Relaxed structures: BiOCl on SnSe

In the stack, the two sheets are strained by up to about 3% to share a cell.

The stack (Bi10Cl10O10Se8Sn8), relaxed in r2SCAN+rVV10:
46
Lattice="8.4789 0 0 0 8.7918 0 0 0 25.5324" pbc="T T F"
Sn 2.12 2.352 7.026
Sn 6.358 2.352 7.01
Sn 2.119 6.752 7.026
Sn 6.362 6.753 7.005
Se 0.003 4.244 7.151
Se 4.238 4.241 7.231
Se 0.003 8.639 7.229
Se 4.237 8.632 7.273
Se 2.12 2.044 9.718
Se 6.358 2.048 9.69
Se 2.117 6.442 9.708
Se 6.363 6.451 9.676
Sn 8.474 4.536 9.833
Sn 8.477 0.147 9.913
Sn 4.243 0.162 9.947
Sn 4.247 4.56 9.908
Cl 7.086 1.05 13.224
Cl 3.705 2.787 13.222
Cl 5.387 6.318 13.219
Cl 2.002 8.092 13.215
Cl 0.323 4.578 13.261
Bi 4.546 0.168 14.593
Bi 1.163 1.923 14.604
Bi 6.238 3.683 14.606
Bi 2.858 5.45 14.605
Bi 7.941 7.208 14.605
O 0.311 0.17 15.858
O 2.853 1.047 15.88
O 5.395 1.927 15.854
O 7.94 2.805 15.88
O 2.009 3.685 15.857
O 4.55 4.563 15.882
O 7.09 5.447 15.856
O 1.159 6.328 15.881
O 3.701 7.202 15.856
O 6.244 8.083 15.879
Bi 7.091 1.051 17.134
Bi 3.7 2.806 17.136
Bi 0.309 4.564 17.13
Bi 5.401 6.327 17.135
Bi 2.006 8.081 17.137
Cl 4.552 0.169 18.52
Cl 1.161 1.929 18.521
Cl 6.245 3.683 18.52
Cl 2.85 5.446 18.52
Cl 7.942 7.201 18.519
